Relaxed structures: P42/nmc ZrO2(001) on P4mm PbTiO3(100)

5 cells of ZrO2(001) on 4 of PbTiO3(100), with [2-10] along [010]; the film is strained by +2.8% and −3.1% in the plane and +0.5% along its normal. The learned potential PET-MAD placed the film on the substrate, for up to three pairs of terminations. DFT then relaxed up to 6 Å on each side of the interface, with the rest of the substrate held and the rest of the film rigid, and the same atoms of each slab alone.

The strained slab of P42/nmc ZrO2(001) alone (70 O and 35 Zr atoms), relaxed in r2SCAN+rVV10:
105
Lattice="7.7907 0 0 0 8.2659 0 0 0 30.72" pbc="T T F"
O 5.771 0.895 6.526
O 1.096 2.548 6.526
O 4.213 4.201 6.526
O 7.329 5.855 6.525
O 2.655 7.508 6.526
Zr 4.214 0.067 7.495
Zr 7.33 1.72 7.495
Zr 2.655 3.373 7.495
Zr 5.772 5.027 7.495
Zr 1.097 6.68 7.495
O 0.319 0.066 8.403
O 3.435 1.719 8.403
O 6.551 3.373 8.403
O 1.877 5.026 8.403
O 4.993 6.679 8.403
O 5.776 0.882 9.155
O 1.102 2.535 9.155
O 4.218 4.189 9.155
O 7.334 5.842 9.155
O 2.66 7.495 9.155
Zr 1.866 0.897 10.098
Zr 4.982 2.551 10.098
Zr 0.308 4.204 10.098
Zr 3.424 5.857 10.098
Zr 6.54 7.51 10.098
O 3.512 1.548 11.11
O 6.628 3.201 11.11
O 1.954 4.855 11.11
O 5.07 6.508 11.11
O 0.395 8.161 11.11
O 5.851 0.71 11.75
O 1.177 2.363 11.751
O 4.293 4.016 11.751
O 7.409 5.67 11.75
O 2.735 7.322 11.751
Zr 4.2 0.068 12.769
Zr 7.316 1.721 12.769
Zr 2.642 3.375 12.769
Zr 5.758 5.028 12.769
Zr 1.084 6.681 12.769
O 0.307 0.069 13.784
O 3.423 1.722 13.784
O 6.539 3.375 13.784
O 1.865 5.028 13.784
O 4.981 6.681 13.784
O 5.761 0.894 14.342
O 1.087 2.547 14.342
O 4.203 4.2 14.342
O 7.319 5.854 14.342
O 2.645 7.507 14.342
Zr 1.864 0.894 15.356
Zr 4.98 2.548 15.356
Zr 0.305 4.201 15.356
Zr 3.422 5.854 15.356
Zr 6.538 7.507 15.356
O 0.307 0.066 16.414
O 3.423 1.719 16.414
O 6.539 3.373 16.414
O 1.865 5.026 16.414
O 4.981 6.679 16.414
O 5.759 0.893 16.941
O 1.085 2.546 16.941
O 4.201 4.199 16.941
O 7.317 5.852 16.941
O 2.643 7.505 16.941
Zr 4.2 0.068 17.998
Zr 7.316 1.721 17.998
Zr 2.642 3.375 17.998
Zr 5.758 5.028 17.998
Zr 1.084 6.681 17.998
O 0.308 0.069 18.98
O 3.424 1.722 18.98
O 6.54 3.375 18.98
O 1.866 5.028 18.98
O 4.982 6.681 18.98
O 5.759 0.892 19.615
O 1.085 2.546 19.615
O 4.201 4.199 19.615
O 7.317 5.852 19.615
O 2.643 7.505 19.615
Zr 1.854 0.89 20.592
Zr 4.97 2.543 20.592
Zr 0.296 4.196 20.592
Zr 3.412 5.849 20.592
Zr 6.528 7.502 20.592
O 0.303 0.052 21.587
O 3.42 1.705 21.587
O 6.536 3.358 21.587
O 1.862 5.012 21.587
O 4.978 6.665 21.587
O 5.758 0.876 22.325
O 1.083 2.529 22.325
O 4.199 4.182 22.325
O 7.316 5.835 22.325
O 2.641 7.489 22.325
Zr 4.199 0.05 23.288
Zr 7.315 1.703 23.288
Zr 2.64 3.357 23.288
Zr 5.757 5.01 23.288
Zr 1.082 6.663 23.288
O 0.303 0.052 24.206
O 3.42 1.705 24.206
O 6.536 3.359 24.206
O 1.862 5.012 24.206
O 4.978 6.665 24.206

The interface (130 O, 20 Pb, 20 Ti and 35 Zr atoms), relaxed in r2SCAN+rVV10:
205
Lattice="7.7907 0 0 0 8.2659 0 0 0 51.2" pbc="T T F"
O 0.003 2.51 6.614
O 3.898 2.51 6.614
O 0.003 6.643 6.614
O 3.898 6.643 6.614
O 1.948 0.468 6.724
O 5.844 0.468 6.724
O 1.948 4.601 6.724
O 5.844 4.601 6.724
Ti 1.945 2.236 6.803
Ti 5.841 2.236 6.803
Ti 1.945 6.369 6.803
Ti 5.841 6.369 6.803
Pb 0 0.076 8.467
Pb 3.895 0.076 8.467
Pb 0 4.209 8.467
Pb 3.895 4.209 8.467
O 1.948 2.512 8.612
O 5.843 2.512 8.612
O 1.948 6.645 8.612
O 5.843 6.645 8.612
O 1.946 0.462 10.578
O 5.841 0.462 10.578
Ti 1.941 2.227 10.598
Ti 5.837 2.227 10.598
O 0.001 2.549 10.575
O 3.896 2.549 10.575
O 1.946 4.594 10.578
O 5.841 4.594 10.578
Ti 1.941 6.36 10.598
Ti 5.837 6.36 10.598
O 0.001 6.682 10.575
O 3.896 6.682 10.575
Pb 0 0.016 12.511
Pb 3.895 0.016 12.511
O 1.948 2.542 12.511
O 5.843 2.542 12.511
Pb 0 4.149 12.511
Pb 3.895 4.149 12.511
O 1.948 6.676 12.511
O 5.843 6.676 12.511
O 1.948 0.443 14.459
O 5.843 0.443 14.459
Ti 1.948 2.231 14.459
Ti 5.843 2.231 14.459
O 0 2.542 14.459
O 3.895 2.542 14.459
O 1.948 4.576 14.459
O 5.843 4.576 14.459
Ti 1.948 6.364 14.459
Ti 5.843 6.364 14.459
O 0 6.676 14.459
O 3.895 6.676 14.459
Pb 0 0.016 16.407
Pb 3.895 0.016 16.407
O 1.948 2.542 16.407
O 5.843 2.542 16.407
Pb 0 4.149 16.407
Pb 3.895 4.149 16.407
O 1.948 6.676 16.407
O 5.843 6.676 16.407
O 1.948 0.443 18.354
O 5.843 0.443 18.354
Ti 1.948 2.231 18.354
Ti 5.843 2.231 18.354
O 0 2.542 18.354
O 3.895 2.542 18.354
O 1.948 4.576 18.354
O 5.843 4.576 18.354
Ti 1.948 6.364 18.354
Ti 5.843 6.364 18.354
O 0 6.676 18.354
O 3.895 6.676 18.354
Pb 3.866 0.011 20.253
Pb 7.768 0.009 20.269
O 1.954 2.527 20.291
O 5.871 2.528 20.294
Pb 0.008 4.113 20.269
Pb 3.905 4.105 20.268
O 1.928 6.707 20.287
O 5.836 6.714 20.29
O 3.93 2.498 22.242
O 1.986 4.561 22.227
O 5.763 4.57 22.214
O 3.866 6.749 22.225
O 1.932 0.428 22.338
Ti 1.97 2.22 22.305
Ti 5.875 2.234 22.323
O 0.034 2.621 22.26
Ti 1.914 6.34 22.273
Ti 5.794 6.347 22.266
O 7.759 6.657 22.286
O 5.969 0.439 22.368
O 2.015 2.613 24.146
Pb 3.979 4.083 24.056
O 1.928 6.627 24.138
O 5.738 6.647 24.142
Pb 7.587 8.034 24.149
Pb 3.7 8.113 24.113
O 5.916 2.655 24.155
Pb 0.12 3.999 24.158
O 5.509 1.173 26.89
O 0.765 2.951 26.886
O 3.952 4.512 26.892
O 7.11 6.168 26.886
O 2.408 7.872 26.894
Zr 7.034 2.048 27.844
Zr 5.527 5.372 27.837
Zr 0.856 7.026 27.848
Zr 3.955 0.408 27.882
Zr 2.365 3.705 27.852
O 0.056 0.41 28.753
O 3.157 2.067 28.764
O 6.269 3.71 28.757
O 1.623 5.373 28.764
O 4.732 7.005 28.765
O 5.497 1.24 29.514
O 0.83 2.902 29.507
O 3.94 4.545 29.512
O 7.062 6.197 29.506
O 2.39 7.856 29.518
Zr 1.616 1.231 30.457
Zr 4.733 2.888 30.457
Zr 0.062 4.534 30.455
Zr 3.18 6.178 30.454
Zr 6.295 7.832 30.454
O 7.763 0.569 31.466
O 3.092 2.223 31.471
O 6.212 3.878 31.47
O 1.536 5.526 31.473
O 4.651 7.182 31.471
O 5.425 1.415 32.106
O 0.753 3.06 32.102
O 3.871 4.714 32.102
O 6.984 6.371 32.101
O 2.306 8.028 32.107
Zr 3.951 0.417 33.125
Zr 7.068 2.07 33.125
Zr 2.393 3.723 33.125
Zr 5.509 5.376 33.125
Zr 0.835 7.029 33.125
O 0.058 0.417 34.139
O 3.174 2.07 34.139
O 6.291 3.723 34.139
O 1.616 5.377 34.139
O 4.732 7.03 34.139
O 5.512 1.242 34.697
O 0.838 2.896 34.697
O 3.954 4.549 34.697
O 7.07 6.202 34.697
O 2.396 7.855 34.697
Zr 1.615 1.243 35.712
Zr 4.731 2.896 35.712
Zr 0.057 4.549 35.712
Zr 3.173 6.202 35.712
Zr 6.289 7.856 35.712
O 0.058 0.415 36.769
O 3.174 2.068 36.769
O 6.29 3.721 36.769
O 1.616 5.374 36.769
O 4.732 7.027 36.769
O 5.51 1.241 37.296
O 0.836 2.894 37.296
O 3.952 4.548 37.296
O 7.069 6.201 37.296
O 2.394 7.854 37.296
Zr 3.951 0.417 38.353
Zr 7.068 2.07 38.353
Zr 2.393 3.723 38.353
Zr 5.509 5.376 38.353
Zr 0.835 7.029 38.353
O 0.059 0.417 39.335
O 3.175 2.07 39.335
O 6.291 3.724 39.335
O 1.617 5.377 39.335
O 4.733 7.03 39.335
O 5.51 1.241 39.971
O 0.836 2.894 39.971
O 3.952 4.547 39.971
O 7.069 6.2 39.971
O 2.394 7.854 39.971
Zr 1.605 1.238 40.947
Zr 4.722 2.891 40.947
Zr 0.047 4.545 40.947
Zr 3.163 6.198 40.947
Zr 6.28 7.851 40.947
O 0.055 0.401 41.943
O 3.171 2.054 41.943
O 6.287 3.707 41.943
O 1.613 5.36 41.943
O 4.729 7.013 41.943
O 5.509 1.224 42.68
O 0.834 2.878 42.68
O 3.951 4.531 42.68
O 7.067 6.184 42.68
O 2.392 7.837 42.68
Zr 3.95 0.399 43.644
Zr 7.066 2.052 43.644
Zr 2.392 3.705 43.644
Zr 5.508 5.358 43.644
Zr 0.833 7.011 43.644
O 0.055 0.401 44.562
O 3.171 2.054 44.562
O 6.287 3.707 44.562
O 1.613 5.36 44.562
O 4.729 7.014 44.562
